Relaxed surfaces of Y4MnS7 (Cm)

Miller indices refer to the conventional cell with roughly a = 12.6 Å, b = 3.8 Å, c = 11.5 Å, beta = 105.2°. A slab's termination, or an adsorbate's site, needn't be the most stable one. Unless it was free, the lattice is the bulk crystal's, which may come from another functional.

A (203) slab (8 Mn, 56 S and 32 Y atoms), relaxed in r2SCAN with the first 30 atoms held:
96
Lattice="7.6116 0 0 1.9029 24.487 0 0 0 27.1521" pbc="T T F"
Y 1.903 22.627 11.553
Y 5.709 22.627 11.553
Y 3.806 18.913 12.181
Y 7.612 18.913 12.181
Y 1.903 15.189 12.817
Y 5.709 15.189 12.817
S 3.806 2.13 13.335
S 7.612 2.13 13.335
S 3.806 5.663 13.325
S 7.612 5.663 13.325
S 3.806 9.551 13.434
S 7.612 9.551 13.434
Y 1.903 7.678 13.452
Y 5.709 7.678 13.452
Mn 1.903 11.359 13.508
Mn 5.709 11.359 13.508
S 1.903 20.354 13.49
S 5.709 20.354 13.49
S 3.806 13.19 13.593
S 7.612 13.19 13.593
S 3.806 23.162 13.617
S 7.612 23.162 13.617
S 3.806 16.826 13.827
S 7.612 16.826 13.827
Y 1.903 3.738 14.391
Y 5.709 3.738 14.391
Y 3.806 0.025 15.019
Y 7.612 0.025 15.019
Y 3.806 20.788 15.655
Y 7.612 20.788 15.655
S 1.906 15.373 7.615
S 5.711 15.373 7.615
S 1.901 22.689 7.632
S 5.707 22.689 7.632
S 3.808 1.59 7.818
S 7.614 1.59 7.818
S 1.901 18.903 7.776
S 5.707 18.903 7.776
Y 3.804 20.801 7.881
Y 7.61 20.801 7.881
Mn 1.904 0.064 8.025
Mn 5.71 0.064 8.025
S 3.804 11.466 8.262
S 7.61 11.466 8.262
Y 3.808 16.829 8.755
Y 7.614 16.829 8.755
Y 1.902 13.208 9.111
Y 5.707 13.208 9.111
Y 3.808 2.084 10.346
Y 7.613 2.084 10.346
Y 3.8 9.814 10.265
Y 7.606 9.814 10.265
S 1.905 4.087 10.546
S 5.711 4.087 10.546
S 3.805 21.033 10.516
S 7.611 21.033 10.516
S 1.904 0.091 10.594
S 5.71 0.091 10.594
S 1.896 7.668 10.633
S 5.702 7.668 10.633
S 3.807 14.628 10.663
S 7.613 14.628 10.663
Mn 3.81 5.7 10.831
Mn 7.616 5.7 10.831
S 1.91 17.48 10.901
S 5.716 17.48 10.901
S 1.897 11.38 11.176
S 5.703 11.38 11.176
S 1.856 7.609 16.023
S 5.662 7.609 16.023
Mn 4.576 17.306 16.122
Mn 8.382 17.306 16.122
Y 3.675 13.357 16.212
Y 7.481 13.357 16.212
S 1.897 1.481 16.435
S 5.703 1.481 16.435
S 3.788 4.635 16.482
S 7.594 4.635 16.482
S 1.827 11.267 16.519
S 5.633 11.267 16.519
S 1.76 15.044 16.649
S 5.566 15.044 16.649
S 2.656 18.639 16.725
S 6.462 18.639 16.725
S 1.914 22.377 16.657
S 5.72 22.377 16.657
Y 3.754 9.258 16.778
Y 7.56 9.258 16.778
Y 3.794 2.601 18.088
Y 7.6 2.601 18.088
Y 1.874 6.002 18.166
Y 5.68 6.002 18.166
S 3.774 7.704 18.942
S 7.58 7.704 18.942
S 1.891 3.667 19.542
S 5.697 3.667 19.542

A (31-2) slab (4 Mn, 28 S and 16 Y atoms), relaxed in r2SCAN with the first 15 atoms held:
48
Lattice="8.4844 0 0 -1.1351 11.6424 0 0 0 26.2671" pbc="T T F"
S 2.357 8.575 11.491
Y -0.312 9.021 11.789
S 5.533 9.576 12.15
S 4.785 6.089 13.004
S 6.538 1.222 13.096
Mn 5.714 3.748 13.131
S -0.253 4.55 13.094
Y 3.209 10.955 13.081
Y 0.706 2.03 13.191
S 3.216 2.94 13.184
Y 2.087 6.205 13.167
S 0.514 11.121 13.263
S -0.204 7.703 14.168
Y 5.612 8.149 14.466
S 2.972 8.705 14.827
S 1.061 8.651 6.995
Y 7.293 8.511 8.123
S 4.652 8.573 8.434
Y 2.304 9.653 9.01
S -0.437 10.544 9.584
S 7.448 6.908 10.161
S 4.39 0.304 10.278
S 5.682 3.99 10.378
S 2.259 5.348 10.437
S 0.533 2.186 10.474
Y 4.666 6.702 10.461
Y 3.29 2.903 10.61
Y 7.059 0.241 10.663
Mn -0.313 4.553 10.666
S 6.465 10.393 15.65
S 5.662 3.765 15.684
Y 0.667 9.935 15.746
S 3.977 0.363 15.757
S 2.207 5.276 15.764
Y 7.948 5.443 15.834
Y 6.583 1.295 15.923
S 0.512 2.421 15.879
Mn 3.258 3.036 16.207
S 5.677 7.016 16.86
Y 3.007 7.398 17.212
S 0.33 7.699 17.455
Mn 0.821 1.438 18.09
Y 6.447 9.454 18.088
S 0.417 10.816 18.331
Y 4.109 0.133 18.428
S 6.821 0.695 18.517
S 2.901 2.524 18.583
S 3.886 9.269 18.923

A (310) slab (4 Mn, 28 S and 16 Y atoms), relaxed in r2SCAN with the first 16 atoms held:
48
Lattice="8.4844 0 0 2.228 11.2543 0 0 0 26.1691" pbc="T T F"
S 2.414 5.558 11.264
Y 8.388 4.761 11.704
S 5.736 4.006 12.004
S 9.906 8.75 12.377
Y 7.208 8.929 12.465
S 4.917 10.723 12.633
Y 0.021 0.003 12.683
S 5.865 0.663 12.736
Y 3.541 2.319 12.899
S 0.847 2.552 12.98
S 4.868 7.439 13.189
Mn 2.351 6.751 13.603
S 8.338 6.065 14.033
Y 5.827 5.268 14.473
S 3.175 4.513 14.774
S 7.346 9.257 15.147
S 9.483 6.457 7.791
S 5.082 4.769 8.502
Mn 7.392 5.526 8.536
Y 2.448 4.486 8.907
S 8.347 3.424 9.387
S 3.937 8.29 9.401
Y 9.755 8.46 9.693
S 7.468 10.262 9.857
S 8.39 0.043 10.004
Y 4.816 10.69 9.961
S 3.398 2.056 10.131
Y 6.139 1.794 10.163
Mn 4.908 6.303 10.442
S 7.344 6.966 10.563
Y 5.904 0.479 15.399
Y 4.696 9.173 15.408
S 2.386 11.249 15.382
S 3.325 1.242 15.57
Y 0.989 2.87 15.63
S 6.758 3.018 15.629
Mn 8.279 7.092 16.218
S 2.201 8.014 16.543
S 5.66 6.674 16.749
Y 3.247 5.602 17.243
S 9.025 5.021 17.497
Y 2.268 10.529 17.858
S 6.085 0.537 18.194
Y 3.419 1.182 18.19
Y 6.926 3.255 18.173
S 4.774 9.936 18.156
S 0.815 1.838 18.36
S 4.354 3.69 18.824

A (10-2) slab (8 Mn, 56 S and 32 Y atoms), relaxed in r2SCAN with the first 32 atoms held:
96
Lattice="7.6116 0 0 0 24.7133 0 0 0 27.2891" pbc="T T F"
S 0 5.944 11.401
S 3.806 5.944 11.401
Y 1.903 11.76 11.568
Y 5.709 11.76 11.568
Y 0 15.782 12.481
Y 3.806 15.782 12.481
Mn 1.903 19.159 12.595
Mn 5.709 19.159 12.595
Y 0 23.047 13.273
Y 3.806 23.047 13.273
S 1.903 4.171 13.582
S 5.709 4.171 13.582
S 1.903 7.954 13.715
S 5.709 7.954 13.715
S 0 11.471 13.749
S 3.806 11.471 13.749
Y 0 2.241 13.833
Y 3.806 2.241 13.833
S 1.903 14.682 13.998
S 5.709 14.682 13.998
S 0 18.001 14.016
S 3.806 18.001 14.016
S 1.903 21.262 13.988
S 5.709 21.262 13.988
S 1.903 0.332 14.212
S 5.709 0.332 14.212
Y 0 6.148 14.38
Y 3.806 6.148 14.38
Y 1.903 10.17 15.293
Y 5.709 10.17 15.293
Mn 0 13.547 15.407
Mn 3.806 13.547 15.407
S 1.903 11.76 7.818
S 5.709 11.76 7.818
S 1.903 19.243 7.821
S 5.708 19.242 7.819
S 1.905 15.606 7.875
S 5.707 15.605 7.874
Y 0 9.764 8.157
Y 3.806 9.764 8.157
Y 0 13.842 8.16
Y 3.806 13.838 8.159
S 1.903 7.967 8.271
S 5.709 7.967 8.271
S 3.806 23.045 8.279
S 7.611 23.043 8.278
Y 0 17.9 9.035
Y 3.805 17.889 9.025
Y 5.708 21.448 9.306
Y 1.904 21.45 9.307
Mn 3.808 24.475 10.098
Mn 7.608 24.474 10.097
S 0 13.528 10.748
S 3.806 13.527 10.748
S 0 9.866 10.784
S 3.806 9.866 10.784
S 0 2.167 10.871
S 3.806 2.167 10.87
S -0.001 20.147 10.918
S 3.806 20.149 10.919
Y 1.903 4.05 10.98
Y 5.709 4.051 10.98
S 1.903 17.083 10.989
S 5.708 17.083 10.989
Y 1.903 7.852 11.054
Y 5.709 7.852 11.054
S 1.903 23.512 11.288
S 5.708 23.509 11.289
Y 1.902 17.247 16.018
Y 5.708 17.247 16.018
S 0 2.427 16.333
S 3.806 2.428 16.332
S 1.903 5.528 16.424
S 5.709 5.528 16.425
S 0 8.692 16.542
S 3.805 8.693 16.542
S 1.902 12.504 16.535
S 5.71 12.504 16.535
Y 1.903 21.305 16.675
Y 5.708 21.305 16.675
S -0.001 15.697 16.843
S 3.805 15.696 16.841
S 0 23.373 17.026
S 3.806 23.373 17.026
S 0 19.54 17.079
S 3.806 19.539 17.079
Y 1.903 0.786 17.157
Y 5.709 0.786 17.157
Mn 1.904 7.474 17.968
Mn 5.709 7.474 17.97
Y 0 4.326 18.269
Y 3.806 4.327 18.269
S 1.903 2.621 19.123
S 5.709 2.621 19.123
S 0.002 6.76 19.315
S 3.806 6.76 19.315

A (20-3) slab (6 Mn, 42 S and 24 Y atoms), relaxed in r2SCAN with the first 28 atoms held:
72
Lattice="7.6116 0 0 -1.9029 19.3074 0 0 0 25.8751" pbc="T T F"
S 0 7.166 11.027
S 3.806 7.166 11.027
S 1.903 3.954 11.249
S 5.709 3.954 11.249
S 0 0.469 11.727
S 3.806 0.469 11.727
S 1.903 16.014 12.147
S 5.709 16.014 12.147
Mn 1.903 6.249 12.587
Mn 5.709 6.249 12.587
Y 0 18.087 12.648
Y 3.806 18.087 12.648
Y 0 10.194 12.691
Y 3.806 10.194 12.691
Y 0 14.142 12.676
Y 3.806 14.142 12.676
Y 0 2.891 12.965
Y 3.806 2.891 12.965
S 1.903 12.308 13.329
S 5.709 12.308 13.329
S 1.903 8.532 13.658
S 5.709 8.532 13.658
S 0 5.31 14.161
S 3.806 5.31 14.161
S 1.903 2.024 14.626
S 5.709 2.024 14.626
S 1.903 18.119 14.848
S 5.709 18.119 14.848
S 0 9.439 7.82
S 3.806 9.439 7.82
S 1.903 5.681 7.955
S 5.709 5.681 7.955
S 1.902 2.02 8.456
S 5.708 2.02 8.456
Y -0.001 0.331 9.111
Y 3.805 0.331 9.111
Y 1.903 8.074 9.141
Y 5.709 8.074 9.141
S 0 17.549 9.11
S 3.805 17.549 9.11
Y 0 4.4 9.232
Y 3.806 4.4 9.232
Mn -0.001 11.192 9.331
Mn 3.805 11.192 9.331
Y 1.903 15.605 9.547
Y 5.708 15.605 9.547
S 0 13.738 9.711
S 3.805 13.738 9.711
S 1.903 10.478 10.658
S 5.708 10.478 10.658
S 0 14.864 15.06
S 3.806 14.864 15.06
Y 1.901 4.924 16.237
Y 5.707 4.924 16.237
Y 1.903 13.338 16.152
Y 5.709 13.338 16.152
Y 1.904 9.072 16.292
Y 5.71 9.072 16.292
S 0 11.197 16.344
S 3.806 11.197 16.344
Mn -0.002 1.266 16.554
Mn 3.804 1.266 16.554
Y 0 17.073 16.725
Y 3.806 17.073 16.725
S 0.001 7.378 16.93
S 3.807 7.378 16.93
S -0.002 3.59 17.405
S 3.804 3.59 17.405
S 1.9 0.237 17.669
S 5.706 0.237 17.669
S 1.903 15.449 17.784
S 5.708 15.449 17.784

A (203) slab (8 Mn, 56 S and 32 Y atoms), relaxed in r2SCAN with the first 30 atoms held:
96
Lattice="7.6116 0 0 1.9029 24.487 0 0 0 27.1424" pbc="T T F"
Y 1.903 22.627 11.543
Y 5.709 22.627 11.543
Y 3.806 18.913 12.171
Y 7.612 18.913 12.171
Y 1.903 15.189 12.807
Y 5.709 15.189 12.807
S 3.806 2.13 13.325
S 7.612 2.13 13.325
S 3.806 5.663 13.316
S 7.612 5.663 13.316
Y 1.903 7.678 13.443
Y 5.709 7.678 13.443
S 3.806 9.551 13.425
S 7.612 9.551 13.425
Mn 1.903 11.359 13.498
Mn 5.709 11.359 13.498
S 1.903 20.354 13.48
S 5.709 20.354 13.48
S 3.806 13.19 13.584
S 7.612 13.19 13.584
S 3.806 23.162 13.608
S 7.612 23.162 13.608
S 3.806 16.826 13.817
S 7.612 16.826 13.817
Y 1.903 3.738 14.381
Y 5.709 3.738 14.381
Y 3.806 0.025 15.009
Y 7.612 0.025 15.009
Y 3.806 20.788 15.645
Y 7.612 20.788 15.645
S 1.902 15.319 7.61
S 5.708 15.319 7.61
S 3.805 11.293 8.185
S 7.61 11.293 8.185
Y 1.902 12.971 9.01
Y 5.708 12.971 9.01
Y 3.805 16.387 9.051
Y 7.611 16.387 9.051
Y 3.804 9.7 10.314
Y 7.61 9.7 10.314
S 1.908 0.234 10.45
S 5.714 0.234 10.45
S 1.909 4.06 10.353
S 5.715 4.06 10.353
S 3.806 21.075 10.506
S 7.612 21.075 10.506
S 1.9 7.625 10.581
S 5.706 7.625 10.581
S 3.805 14.36 10.649
S 7.611 14.36 10.649
Y 3.811 2.061 10.711
Y 7.617 2.061 10.711
S 1.903 17.504 10.721
S 5.708 17.504 10.721
Mn 3.814 5.667 10.844
Mn 7.62 5.667 10.844
S 1.901 11.325 11.132
S 5.707 11.325 11.132
S 1.904 7.532 15.981
S 5.71 7.532 15.981
S 1.905 1.514 16.231
S 5.71 1.514 16.231
Y 3.805 13.269 16.214
Y 7.611 13.269 16.214
S 1.901 15.036 16.303
S 5.707 15.036 16.303
S 3.809 4.363 16.425
S 7.615 4.363 16.425
S 1.899 18.807 16.378
S 5.705 18.807 16.378
S 1.903 11.199 16.482
S 5.709 11.199 16.482
Mn 3.802 17.058 16.58
Mn 7.608 17.058 16.58
S 1.903 22.413 16.607
S 5.709 22.413 16.607
Y 3.807 9.081 16.893
Y 7.613 9.081 16.893
Y 1.906 5.644 18.056
Y 5.712 5.644 18.056
Y 3.82 1.921 18.472
Y 7.626 1.921 18.472
S 3.808 7.439 18.877
S 7.614 7.439 18.877
S 3.794 17.085 18.99
S 7.6 17.085 18.99
Y 1.891 18.942 19.028
Y 5.697 18.942 19.028
Mn 1.942 22.804 19.038
Mn 5.748 22.804 19.038
S 3.793 20.861 19.274
S 7.599 20.861 19.274
S 3.841 24.442 19.312
S 7.647 24.442 19.312
S 1.916 3.504 19.52
S 5.722 3.504 19.52

A (31-6) slab (8 Mn, 56 S and 32 Y atoms), relaxed in r2SCAN with the first 44 atoms held:
96
Lattice="8.4844 0 0 0.6232 18.5355 0 0 0 30.0085" pbc="T T F"
S 4.975 5.976 12.077
S 0.619 10.908 12.068
Y 6.406 10.909 12.268
S 6.676 13.812 12.269
Mn 7.473 6.666 12.5
S 5.736 2.366 12.695
Y 4.007 14.004 12.77
S 1.505 7.342 12.934
Y 8.388 2.971 13.239
Y 1.604 17.094 13.26
S 1.367 14.248 13.385
S 7.394 17.125 13.505
S 6.543 8.65 13.75
S 2.414 3.718 13.758
Y 3.845 8.651 13.949
S 4.115 11.554 13.951
Mn 4.912 4.408 14.182
S 3.175 0.108 14.376
Y 1.446 11.746 14.451
S 7.429 5.084 14.615
Y 5.827 0.713 14.92
Y 7.528 14.836 14.942
S 7.291 11.99 15.067
S 4.833 14.867 15.186
S 8.338 1.46 15.44
S 3.983 6.392 15.431
Y 1.285 6.393 15.631
S 1.554 9.296 15.632
Mn 2.351 2.15 15.864
Y 7.37 9.488 16.133
S 1.238 16.386 16.058
S 4.868 2.826 16.297
Y 4.967 12.578 16.623
Y 3.89 16.99 16.602
S 4.73 9.732 16.749
S 2.272 12.608 16.868
S 1.422 4.134 17.113
S 6.4 17.737 17.122
Y 7.208 4.135 17.312
S 7.478 7.037 17.314
Mn 8.898 18.427 17.545
S 7.161 14.127 17.739
Y 4.809 7.229 17.815
S 2.307 0.567 17.978
S 5.001 9.404 7.759
S 6.174 5.404 8.324
S 8.021 2.432 8.373
Y 7.455 10.036 8.473
Y 0.225 4.982 8.638
S 1.492 10.695 8.726
S 2.237 6.718 9.278
Mn 3.878 11.017 9.344
Y 8.109 0.078 9.509
Y 4.941 7.494 9.575
S 6.655 12.068 9.701
S 5.597 0.237 10.039
S 3.262 3.044 10.028
Y 5.903 3.318 10.013
S 8.807 16.002 10.006
S 3.3 13.183 10.338
S 7.462 8.294 10.401
Mn 1.524 8.999 10.627
Y 0.649 13.075 10.563
S 8.247 4.636 11.16
Y 6.453 16.258 11.188
S 4.028 9.453 11.288
Y 2.532 5.234 11.543
S 0.791 0.803 11.728
Y 3.534 0.973 11.735
S 3.84 16.623 11.704
Y 2.499 10.308 18.256
Y 1.312 14.678 18.289
S 2.23 7.522 18.669
S 8.338 10.314 18.809
Y 4.641 1.766 18.883
S 7.4 1.929 18.865
S 3.788 15.676 18.872
S 5.001 4.692 18.966
S 4.495 12.053 19.413
Mn 6.245 16.38 19.443
Y 2.377 4.899 19.465
S 8.854 16.882 19.46
Y 8.016 7.736 19.797
Y 7.104 12.602 19.895
S 5.602 8.202 20.158
S 1.072 13.452 20.613
Y 2.937 17.941 20.637
S 2.61 2.514 20.684
S 8.508 5.179 20.681
S 5.551 18.357 20.669
Mn 3.871 14.177 20.816
Y 8.547 2.473 21.144
S 6.32 14.691 21.39
Y 8.77 15.912 21.853
S 0.22 0.135 22.271
S 2.869 15.806 22.294

A (312) slab (6 Mn, 42 S and 24 Y atoms), relaxed in r2SCAN with the first 27 atoms held:
72
Lattice="8.4844 0 0 -2.8934 13.4606 0 0 0 28.9007" pbc="T T F"
S -1.139 9.458 11.983
Y 4.648 9.658 11.989
S -0.147 6.091 12.281
Y 3.541 2.21 12.789
S 0.847 2.456 12.767
Y 5.827 5.546 13.01
S 5.865 0.634 13.322
S 2.307 8.597 13.262
Y 0.021 0.01 13.545
S 3.175 4.981 13.595
S -0.204 12.964 13.719
Mn -0.209 8.14 13.922
S 4.785 11.06 14.298
Y 2.087 11.259 14.304
S 5.777 7.693 14.597
Y 0.981 3.812 15.105
S 6.771 4.057 15.082
Y 3.267 7.147 15.325
S 3.305 2.236 15.637
S -0.253 10.199 15.577
Y 5.944 1.612 15.86
S 0.614 6.583 15.91
S 0.129 1.105 16.035
Mn 5.714 9.742 16.237
S 2.224 12.661 16.614
Y -0.474 12.861 16.62
S 3.216 9.295 16.912
S 4.927 2.775 7.777
S 3.229 12.535 7.76
Y 2.53 2.428 8.587
S -0.336 11.06 8.612
Y 5.678 12.055 8.563
S 7.111 5.54 8.692
S 0.008 1.711 8.852
Y 2.272 10.292 8.946
S 4.891 9.588 9.089
Mn 5.002 4.693 9.429
S 1.365 7.896 9.422
Y 5.927 1.064 9.508
Y -1.294 7.98 9.749
S 2.486 4.51 10.037
S 3.395 0.856 10.451
Y -0.147 4.043 10.516
S 4.788 7.008 11.054
S 5.568 12.412 11.114
Y -0.251 11.82 11.211
S 5.818 3.335 11.371
Mn 2.269 6.751 11.354
S 2.359 11.284 11.399
Y 6.893 5.456 17.359
S 4.201 5.668 17.407
Y 0.772 8.65 17.649
S 0.733 3.845 17.996
Y 3.343 3.23 18.138
S 5.649 11.815 18.129
S 6.589 8.204 18.173
S 6.047 2.789 18.278
Y -0.153 1.162 18.93
S 2.561 0.779 19.016
Mn 3.418 10.609 19.005
Mn 1.712 13.006 19.011
S 0.882 10.781 19.426
Y 4.298 6.905 19.754
S 1.646 7.295 19.841
Y -1.753 10.208 19.821
S 6.707 5.537 20.286
Y 0.824 4.874 20.438
S 6.258 0.215 20.472
S 3.501 4.275 20.717
S 4.493 9.431 20.84
Y 5.929 2.959 20.892
S -0.013 2.546 21.346

A (31-1) slab (6 Mn, 42 S and 24 Y atoms), relaxed in r2SCAN with the first 24 atoms held:
72
Lattice="8.4844 0 0 1.0929 22.1969 0 0 0 22.7621" pbc="T T F"
S 1.422 8.544 10.458
S 6.211 19.643 10.458
Y 7.208 8.696 10.588
Y 3.513 19.795 10.588
S 4.868 7.072 10.917
S 1.172 18.171 10.917
Mn 2.351 6.303 11.146
Mn 7.14 17.401 11.146
S 4.917 10.392 11.198
S 1.222 21.49 11.198
S 8.338 5.532 11.392
Y 2.249 10.897 11.38
S 4.642 16.63 11.392
Y 7.037 21.995 11.38
S 3.305 0.424 11.596
Y 5.827 4.65 11.619
S 8.093 11.522 11.596
Y 2.132 15.749 11.619
S 3.175 3.843 11.722
S 7.964 14.942 11.722
Y 0.981 1.987 12.167
Y 5.769 13.085 12.167
S 6.771 2.192 12.304
S 3.075 13.29 12.304
S 3.947 8.776 7.341
S 8.735 19.875 7.341
Y 1.32 8.8 7.964
Y 6.109 19.898 7.964
S 7.353 7.285 8.168
S 3.658 18.383 8.168
S 7.522 10.599 8.379
S 3.827 21.697 8.379
S 2.264 5.958 8.48
Mn 4.702 6.657 8.463
S 7.053 17.057 8.48
Mn 1.007 17.755 8.463
Y 4.847 10.943 8.574
Y 1.152 22.041 8.574
S 5.898 0.488 8.772
S 2.202 11.586 8.772
S 5.601 4.144 8.937
Y 8.355 4.932 8.855
S 1.905 15.243 8.937
Y 4.659 16.03 8.855
S 0.938 2.385 9.309
S 5.727 13.483 9.309
Y 3.662 2.022 9.375
Y 8.451 13.12 9.375
Y 4.616 8.33 13.332
Y 9.404 19.428 13.332
S 7.376 8.386 13.406
S 3.68 19.485 13.406
S 2.318 6.784 13.721
S 7.106 17.882 13.721
Mn 8.373 6.055 13.762
Mn 4.677 17.153 13.762
S 2.39 10.234 14.032
S 7.179 21.333 14.032
S 5.608 5.64 14.146
S 1.912 16.738 14.146
Y 8.209 10.855 14.184
Y 4.514 21.954 14.184
Y 3.238 4.338 14.335
Y 8.027 15.436 14.335
S 0.817 0.235 14.402
S 5.606 11.333 14.402
S 0.556 3.677 14.495
S 5.345 14.775 14.495
Y 6.983 1.638 14.787
Y 3.287 12.736 14.787
S 4.377 2.038 15.365
S 0.682 13.136 15.365

A (31-1) slab (6 Mn, 42 S and 24 Y atoms), relaxed in r2SCAN with the first 42 atoms held:
72
Lattice="8.4844 0 0 1.0929 22.1969 0 0 0 22.7621" pbc="T T F"
S 4.377 2.038 6.147
S 0.682 13.136 6.147
Y 6.983 1.638 6.725
Y 3.287 12.736 6.725
S 0.556 3.677 7.017
S 5.345 14.775 7.017
S 0.817 0.235 7.11
S 5.606 11.333 7.11
Y 3.238 4.338 7.177
Y 8.027 15.436 7.177
Y 8.209 10.855 7.328
Y 4.514 21.954 7.328
S 5.608 5.64 7.366
S 1.912 16.738 7.366
S 2.39 10.234 7.48
S 7.179 21.333 7.48
Mn 8.373 6.055 7.75
S 2.318 6.784 7.791
Mn 4.677 17.153 7.75
S 7.106 17.882 7.791
S 7.376 8.386 8.107
S 3.68 19.485 8.107
Y 4.616 8.33 8.18
Y 9.404 19.428 8.18
S 6.771 2.192 9.208
S 3.075 13.29 9.208
Y 0.981 1.987 9.345
Y 5.769 13.085 9.345
S 3.175 3.843 9.79
S 7.964 14.942 9.79
S 3.305 0.424 9.916
Y 5.827 4.65 9.893
S 8.093 11.522 9.916
Y 2.132 15.749 9.893
S 8.338 5.532 10.12
Y 2.249 10.897 10.132
S 4.642 16.63 10.12
Y 7.037 21.995 10.132
S 4.917 10.392 10.314
S 1.222 21.49 10.314
Mn 2.351 6.303 10.366
Mn 7.14 17.401 10.366
S 4.871 7.117 10.554
S 1.175 18.215 10.554
S 1.385 8.531 10.754
S 6.173 19.629 10.754
Y 7.191 8.749 10.88
Y 3.495 19.848 10.88
Y 3.669 2.016 12.122
Y 8.458 13.114 12.122
S 0.956 2.4 12.219
S 5.745 13.499 12.219
S 5.603 4.155 12.577
Y 8.353 4.94 12.639
S 1.907 15.253 12.577
Y 4.657 16.038 12.639
S 5.908 0.458 12.72
S 2.212 11.557 12.72
Y 4.874 10.957 12.927
Y 1.178 22.055 12.927
S 2.271 6.008 12.954
Mn 4.745 6.668 12.995
S 7.059 17.107 12.954
Mn 1.049 17.766 12.995
S 7.547 10.597 13.091
S 3.851 21.695 13.091
S 7.392 7.31 13.283
Y 1.375 8.756 13.337
S 3.696 18.408 13.283
Y 6.164 19.855 13.337
S 3.971 8.766 14.094
S 8.76 19.864 14.094

A (31-1) slab with CO added as an adsorbate (1 C, 6 Mn, 1 O, 42 S and 24 Y atoms, net moment 2 μB), relaxed in r2SCAN with the first 42 atoms held:
74
Lattice="8.4844 0 0 1.0929 22.1969 0 0 0 22.7621" pbc="T T F"
S 4.377 2.038 6.147
S 0.682 13.136 6.147
Y 6.983 1.638 6.725
Y 3.287 12.736 6.725
S 0.556 3.677 7.017
S 5.345 14.775 7.017
S 0.817 0.235 7.11
S 5.606 11.333 7.11
Y 3.238 4.338 7.177
Y 8.027 15.436 7.177
Y 8.209 10.855 7.328
Y 4.514 21.954 7.328
S 5.608 5.64 7.366
S 1.912 16.738 7.366
S 2.39 10.234 7.48
S 7.179 21.333 7.48
Mn 8.373 6.055 7.75
S 2.318 6.784 7.791
Mn 4.677 17.153 7.75
S 7.106 17.882 7.791
S 7.376 8.386 8.107
S 3.68 19.485 8.107
Y 4.616 8.33 8.18
Y 9.404 19.428 8.18
S 6.771 2.192 9.208
S 3.075 13.29 9.208
Y 0.981 1.987 9.345
Y 5.769 13.085 9.345
S 3.175 3.843 9.79
S 7.964 14.942 9.79
S 3.305 0.424 9.916
Y 5.827 4.65 9.893
S 8.093 11.522 9.916
Y 2.132 15.749 9.893
S 8.338 5.532 10.12
Y 2.249 10.897 10.132
S 4.642 16.63 10.12
Y 7.037 21.995 10.132
S 4.917 10.392 10.314
S 1.222 21.49 10.314
Mn 2.351 6.303 10.366
Mn 7.14 17.401 10.366
S 4.87 7.117 10.555
S 1.174 18.193 10.623
S 6.172 19.633 10.703
S 1.384 8.532 10.758
Y 7.189 8.749 10.877
Y 3.493 19.822 10.897
Y 3.68 2 12.126
Y 8.435 13.109 12.12
S 0.969 2.412 12.212
S 5.735 13.487 12.213
S 5.606 4.153 12.58
Y 8.35 4.943 12.64
S 1.907 15.304 12.587
Y 4.702 16.049 12.637
S 5.934 0.433 12.738
S 2.208 11.582 12.716
Y 4.868 10.955 12.928
S 7.069 17.087 12.878
Y 1.215 22.076 12.899
S 2.268 6.011 12.956
Mn 4.74 6.664 12.996
Mn 1.14 17.685 13.018
S 7.542 10.597 13.091
S 3.866 21.703 13.092
S 7.389 7.312 13.285
Y 1.369 8.754 13.34
S 3.802 18.433 13.264
Y 6.196 19.801 13.283
S 8.849 19.774 13.929
S 3.964 8.765 14.093
C 1.184 17.176 14.789
O 1.214 16.845 15.888

A (31-1) slab with CO added as an adsorbate (1 C, 6 Mn, 1 O, 42 S and 24 Y atoms, net moment 2 μB), relaxed in r2SCAN with the first 42 atoms held:
74
Lattice="8.4844 0 0 1.0929 22.1969 0 0 0 22.7621" pbc="T T F"
S 3.947 8.776 6.091
S 8.735 19.875 6.091
Y 1.32 8.8 6.714
Y 6.109 19.898 6.714
S 7.353 7.285 6.918
S 3.658 18.383 6.918
S 7.522 10.599 7.129
S 3.827 21.697 7.129
S 2.264 5.958 7.23
Mn 4.702 6.657 7.213
S 7.053 17.057 7.23
Mn 1.007 17.755 7.213
Y 4.847 10.943 7.324
Y 1.152 22.041 7.324
S 5.898 0.488 7.522
S 2.202 11.586 7.522
Y 8.355 4.932 7.605
Y 4.659 16.03 7.605
S 5.601 4.144 7.687
S 1.905 15.243 7.687
Y 3.662 2.022 8.125
S 0.938 2.385 8.059
Y 8.451 13.12 8.125
S 5.727 13.483 8.059
S 1.422 8.544 9.208
S 6.211 19.643 9.208
Y 7.208 8.696 9.338
Y 3.513 19.795 9.338
S 4.868 7.072 9.667
S 1.172 18.171 9.667
Mn 2.351 6.303 9.896
S 4.917 10.392 9.948
Mn 7.14 17.401 9.896
S 1.222 21.49 9.948
S 8.338 5.532 10.142
Y 2.249 10.897 10.13
S 4.642 16.63 10.142
Y 7.037 21.995 10.13
S 3.305 0.424 10.346
S 8.093 11.522 10.346
Y 5.827 4.65 10.369
Y 2.132 15.749 10.369
S 3.176 3.788 10.438
S 7.957 14.868 10.412
Y 0.996 1.992 10.836
Y 5.778 13.115 10.805
S 6.777 2.216 10.887
S 3.073 13.314 10.854
Y 4.578 8.286 12.057
Y 9.354 19.374 12.056
S 7.331 8.419 12.187
S 3.671 19.438 12.15
S 7.101 17.898 12.346
S 2.294 6.785 12.45
Mn 8.337 6.085 12.504
Mn 4.536 17.149 12.468
S 2.401 10.286 12.774
S 7.182 21.359 12.766
S 5.573 5.636 12.884
Y 8.186 10.909 12.928
S 1.813 16.714 12.853
Y 4.507 21.959 12.93
Y 7.967 15.46 13.01
S 0.834 0.295 13.115
Y 3.202 4.323 13.05
S 5.635 11.567 13.138
S 5.23 14.914 13.132
S 0.518 3.705 13.195
Y 6.981 1.688 13.423
Y 3.237 12.844 13.397
S 4.382 2.054 14.055
S 0.665 13.193 14.063
C 4.495 17.525 14.286
O 4.457 17.765 15.408
